Relaxed structures: P6/mmm FeSn(20-21) on Fm-3m Cu(100)

1 cell of FeSn(20-21) on 8 of Cu(100), with [1-210] along [011]; the film is strained by +0.3% and −4.6% in the plane and +2.3% along its normal. The learned potential PET-MAD placed the film on the substrate, for up to three pairs of terminations. DFT then relaxed up to 6 Å on each side of the interface, with the rest of the substrate held and the rest of the film rigid, and the same atoms of each slab alone.

The interface (56 Cu, 18 Fe and 18 Sn atoms), relaxed in r2SCAN+rVV10:
92
Lattice="-5.0479 0 0 -2.5239 -10.0957 0 0 0 38.4" pbc="T T F"
Cu -5.048 -7.573 7.473
Cu -2.524 -7.573 7.473
Cu -5.048 -5.049 7.473
Cu -2.524 -5.049 7.473
Cu -5.048 -2.525 7.473
Cu -2.524 -2.525 7.473
Cu -2.524 -0.001 7.473
Cu 0 -0.001 7.473
Cu -6.311 -8.835 9.191
Cu -3.787 -8.835 9.191
Cu -6.311 -6.311 9.191
Cu -3.787 -6.311 9.191
Cu -3.787 -3.787 9.191
Cu -1.263 -3.787 9.191
Cu -3.787 -1.263 9.191
Cu -1.263 -1.263 9.191
Cu -5.047 -7.571 10.969
Cu -2.523 -7.571 10.969
Cu -5.047 -5.047 10.969
Cu -2.523 -5.047 10.969
Cu -5.047 -2.523 10.969
Cu -2.523 -2.523 10.969
Cu -2.523 0.001 10.969
Cu 0.001 0.001 10.969
Cu -6.31 -8.834 12.723
Cu -3.786 -8.834 12.723
Cu -6.31 -6.31 12.723
Cu -3.786 -6.31 12.723
Cu -3.786 -3.786 12.723
Cu -1.262 -3.786 12.723
Cu -3.786 -1.262 12.723
Cu -1.262 -1.262 12.723
Cu -5.053 -7.544 14.498
Cu -2.515 -7.542 14.5
Cu -5.048 -5.035 14.533
Cu -2.528 -5.036 14.533
Cu -5.046 -2.538 14.502
Cu -2.53 -2.54 14.502
Cu -5.04 -0.016 14.468
Cu -2.529 -0.013 14.466
Cu -6.304 -8.878 16.219
Cu -3.782 -8.837 16.158
Cu -1.265 -1.249 16.238
Cu -6.309 -6.306 16.325
Cu -3.787 -6.287 16.332
Cu -1.267 -3.752 16.329
Cu -3.788 -1.266 16.271
Cu -3.791 -3.754 16.354
Cu -5.016 -7.743 18.001
Cu -2.551 -7.75 17.994
Cu -5.066 -5.014 18.115
Cu -2.517 -5.014 18.118
Cu -2.509 -2.353 18.129
Cu -5.078 -2.349 18.133
Cu -3.805 -9.977 18.266
Cu -3.804 -0.035 18.381
Sn -6.317 -6.516 19.935
Sn -3.798 -3.753 20.069
Fe -5.098 -8.884 20.248
Fe -2.517 -8.879 20.245
Fe -1.272 -3.827 20.241
Sn -1.281 -1.227 20.415
Sn -3.807 -0.461 21.93
Fe -6.329 -7.848 22.3
Sn -3.805 -7.814 22.27
Fe -5.061 -2.814 22.27
Fe -2.544 -2.817 22.275
Sn -6.321 -5.158 22.597
Sn -3.802 -4.412 24.051
Fe -3.801 -1.734 24.348
Sn -1.277 -1.726 24.323
Fe -5.063 -6.777 24.352
Fe -2.538 -6.78 24.352
Sn -6.322 -9.16 24.636
Sn -3.8 -8.418 26.06
Sn -6.324 -5.72 26.408
Fe -3.8 -5.72 26.408
Fe -5.062 -0.672 26.408
Fe -2.538 -0.672 26.408
Sn -3.8 -3.022 26.756
Sn -1.276 -2.324 28.147
Sn -6.324 -9.722 28.495
Fe -3.8 -9.722 28.495
Fe -5.062 -4.674 28.495
Fe -2.538 -4.674 28.495
Sn -3.8 -7.024 28.843
Sn -6.324 -6.326 30.235
Fe -5.062 -8.676 30.582
Fe -2.538 -8.676 30.582
Sn -3.8 -3.628 30.582
Fe -1.276 -3.628 30.582
Sn -1.276 -0.929 30.93

The strained slab of P6/mmm FeSn(20-21) alone (18 Fe and 18 Sn atoms), relaxed in r2SCAN+rVV10:
36
Lattice="-5.0479 0 0 -2.5239 -10.0957 0 0 0 25.6" pbc="T T F"
Sn -6.337 -6.512 7.215
Sn -3.808 -3.808 7.435
Fe -5.101 -8.839 7.726
Fe -2.495 -8.837 7.731
Sn -1.272 -1.206 7.719
Fe -1.283 -3.828 7.777
Sn -3.801 -0.495 9.323
Fe -6.323 -7.88 9.745
Sn -3.801 -7.72 9.685
Fe -5.07 -2.813 9.705
Fe -2.536 -2.819 9.701
Sn -6.322 -5.205 9.993
Sn -3.801 -4.418 11.468
Fe -5.06 -6.777 11.8
Fe -2.538 -6.782 11.8
Fe -3.804 -1.743 11.793
Sn -1.281 -1.725 11.755
Sn -6.318 -9.173 12.058
Sn -3.803 -8.42 13.496
Sn -6.327 -5.721 13.844
Fe -3.803 -5.721 13.844
Fe -5.065 -0.674 13.844
Fe -2.541 -0.674 13.844
Sn -3.803 -3.023 14.191
Sn -1.279 -2.326 15.583
Sn -6.327 -9.723 15.931
Fe -3.803 -9.723 15.931
Fe -5.065 -4.675 15.931
Fe -2.541 -4.675 15.931
Sn -3.803 -7.025 16.279
Sn -6.327 -6.327 17.67
Fe -5.065 -8.677 18.018
Fe -2.541 -8.677 18.018
Sn -3.803 -3.629 18.018
Fe -1.279 -3.629 18.018
Sn -1.279 -0.931 18.366
